Relaxed crystal structures

MnZnGe (Pnma), relaxed in r2SCAN:
{"group": "Pnma", "cell": {"a": 6.648, "b": 3.913, "c": 7.377}, "sites": [["Mn", "4c", 0.049, 0.25, 0.179], ["Zn", "4c", 0.126, 0.25, 0.5526], ["Ge", "4c", 0.2347, 0.25, 0.8725]]}

MnIr2 (Pnma), relaxed in r2SCAN:
{"group": "Pnma", "cell": {"a": 4.737, "b": 4.341, "c": 8.071}, "sites": [["Mn", "4c", 0.6616, 0.25, 0.1649], ["Ir", "4c", 0.1617, 0.25, 0.0044], ["Ir", "4c", 0.1648, 0.25, 0.6661]]}

MnRu2 (Pnma), relaxed in r2SCAN:
{"group": "Pnma", "cell": {"a": 4.712, "b": 4.248, "c": 8.049}, "sites": [["Mn", "4c", 0.6569, 0.25, 0.1699], ["Ru", "4c", 0.1679, 0.25, -0.0049], ["Ru", "4c", 0.1735, 0.25, 0.6613]]}

MnIr2 (Pnma), relaxed in PBE:
{"group": "Pnma", "cell": {"a": 4.714, "b": 4.303, "c": 8.078}, "sites": [["Mn", "4c", 0.6653, 0.25, 0.1665], ["Ir", "4c", 0.166, 0.25, 0.0035], ["Ir", "4c", 0.1607, 0.25, 0.6669]]}

MnRh2 (Pnma), relaxed in r2SCAN:
{"group": "Pnma", "cell": {"a": 4.73, "b": 4.324, "c": 8.058}, "sites": [["Mn", "4c", 0.6645, 0.25, 0.1638], ["Rh", "4c", 0.1628, 0.25, 0.0054], ["Rh", "4c", 0.1628, 0.25, 0.6671]]}

MnPd2 (Pnma), relaxed in PBE:
{"group": "Pnma", "cell": {"a": 5.497, "b": 3.994, "c": 8.196}, "sites": [["Mn", "4c", 0.141, 0.25, 0.9096], ["Pd", "4c", 0.1005, 0.25, 0.2392], ["Pd", "4c", 0.1402, 0.25, 0.5774]]}

MnPd2 (Pnma), relaxed in r2SCAN:
{"group": "Pnma", "cell": {"a": 4.861, "b": 4.469, "c": 8.229}, "sites": [["Mn", "4c", 0.6667, 0.25, 0.1578], ["Pd", "4c", 0.1611, 0.25, 0.0121], ["Pd", "4c", 0.1568, 0.25, 0.6708]]}
